Relaxed structures from a DFT study of the aqueous cleavage of the Si-O bond of Si(C(CH3)3)(OH)2-OSiH3 (a cluster model of a low-k film or a silane's monolayer) by F⁻; 3 further explicit waters

They can include metastable forms and fragments. Learned potentials proposed many of the starting structures.

The reactants' complex (4 C, 1 F, 20 H, 6 O and 2 Si atoms, charge -1, singlet), relaxed in B3LYP-D4 in a continuum of water:
33
pbc="F F F"
C 0.934 1.825 2.133
C -0.366 1.605 1.332
C -1.507 1.234 2.302
C -0.734 2.901 0.581
Si -0.108 0.214 0.101
O 0.266 -1.212 0.844
O 1.055 0.624 -0.972
O -1.535 -0.064 -0.666
Si -2.348 -0.319 -2.064
F 2.621 -1.192 -1.822
O -0.628 -3.448 -0.656
O 2.82 -2.006 0.618
O 0.876 -2.769 -2.913
H 0.793 2.637 2.869
H 1.775 2.109 1.48
H 1.228 0.921 2.69
H -1.657 2.045 3.037
H -1.283 0.313 2.864
H -2.461 1.084 1.771
H -1.661 2.784 -0.004
H 0.065 3.216 -0.109
H -0.896 3.724 1.3
H 1.223 -1.485 0.878
H 1.67 -0.082 -1.344
H -1.416 -0.687 -3.159
H -3.327 -1.414 -1.864
H -3.075 0.917 -2.445
H -0.397 -2.7 -0.067
H -0.122 -3.252 -1.478
H 2.852 -1.718 -0.34
H 3.471 -1.454 1.076
H 1.562 -2.156 -2.522
H 0.309 -2.196 -3.45

The products' complex (4 C, 1 F, 20 H, 6 O and 2 Si atoms, charge -1, singlet), relaxed in B3LYP-D4 in a continuum of water:
33
pbc="F F F"
C -0.316 -1.442 1.924
C -1.672 -0.98 1.348
C -2.581 -0.495 2.496
C -2.346 -2.162 0.62
Si -1.36 0.418 0.14
O -0.406 0.016 -1.115
O -0.838 1.757 0.912
O 2.087 0.41 -0.945
Si 3.12 -0.595 -0.213
F -2.79 0.794 -0.548
O -0.381 1.617 -3.451
O 1.47 2.772 0.041
O 2.432 1.593 -3.286
H 0.213 -0.624 2.44
H -0.476 -2.252 2.658
H 0.349 -1.834 1.138
H -2.762 -1.322 3.206
H -2.122 0.334 3.059
H -3.562 -0.154 2.128
H -2.503 -2.997 1.325
H -3.331 -1.883 0.211
H -1.727 -2.538 -0.21
H 0.622 0.13 -1.031
H -0.013 2.215 0.582
H 2.693 -2.023 -0.319
H 3.266 -0.303 1.246
H 4.492 -0.514 -0.802
H 0.6 1.666 -3.503
H -0.526 1.053 -2.663
H 1.378 3.374 -0.713
H 1.789 1.903 -0.352
H 2.374 1.1 -2.414
H 2.827 0.964 -3.908

An intermediate (4 C, 1 F, 20 H, 6 O and 2 Si atoms, charge -1, singlet), relaxed in B3LYP-D4 in a continuum of water:
33
pbc="F F F"
C -0.544 2.703 0.739
C -0.236 1.285 1.268
C -1.57 0.651 1.7
C 0.665 1.394 2.516
Si 0.699 0.302 -0.092
O 0.391 0.692 -1.723
O 1.896 -0.83 0.362
O -0.434 -1.041 -0.28
Si -0.556 -2.52 0.393
F 2.005 1.518 -0.141
O -2.601 -0.506 -1.865
O 0.518 -1.358 -3.499
O 2.645 -2.353 -1.918
H 0.368 3.244 0.448
H -1.212 2.672 -0.137
H -1.054 3.298 1.52
H -2.273 0.549 0.861
H -1.432 -0.346 2.147
H -2.054 1.285 2.466
H 0.886 0.402 2.944
H 0.16 1.986 3.302
H 1.623 1.885 2.292
H 0.931 1.438 -2.021
H 2.736 -0.399 0.577
H 0.282 -3.532 -0.303
H -0.187 -2.536 1.833
H -1.973 -2.958 0.282
H -2.329 0.181 -2.491
H -1.803 -0.648 -1.299
H 0.408 -0.601 -2.868
H -0.29 -1.882 -3.393
H 1.922 -2.098 -2.531
H 2.415 -1.882 -1.089

A reactant or product on its own (4 C, 14 H, 3 O and 2 Si atoms, singlet), relaxed in B3LYP-D4 in a continuum of water:
23
pbc="F F F"
C -1.239 -0.983 0.776
C 0.163 -0.342 0.846
C 0.08 0.992 1.616
C 1.131 -1.299 1.576
Si 0.799 -0.011 -0.883
O 2.287 0.704 -0.912
O 0.829 -1.455 -1.679
O -0.128 1.066 -1.688
Si -1.577 1.55 -2.287
H -1.968 -0.327 0.274
H -1.616 -1.169 1.797
H -1.225 -1.946 0.243
H 1.065 1.478 1.702
H -0.608 1.703 1.13
H -0.294 0.812 2.639
H 2.148 -0.879 1.646
H 0.775 -1.478 2.606
H 1.2 -2.275 1.072
H 3.021 0.239 -0.483
H 1.187 -1.486 -2.579
H -2.329 0.385 -2.813
H -1.33 2.518 -3.381
H -2.37 2.203 -1.218

A reactant or product on its own (4 C, 1 F, 11 H, 2 O and 1 Si atoms, singlet), relaxed in B3LYP-D4 in a continuum of water:
19
pbc="F F F"
C 1.519 0.753 -0.242
C 0.095 0.16 -0.293
C -0.903 1.241 -0.763
C 0.064 -1.034 -1.27
Si -0.388 -0.434 1.412
O 0.563 -1.606 2.043
O -1.882 -1.089 1.528
F -0.327 0.841 2.42
H 2.262 0.01 0.092
H 1.579 1.623 0.431
H 1.817 1.09 -1.251
H -1.934 0.853 -0.818
H -0.903 2.119 -0.097
H -0.625 1.588 -1.773
H -0.941 -1.48 -1.341
H 0.351 -0.693 -2.281
H 0.769 -1.826 -0.972
H 1.526 -1.501 2.018
H -2.641 -0.616 1.155
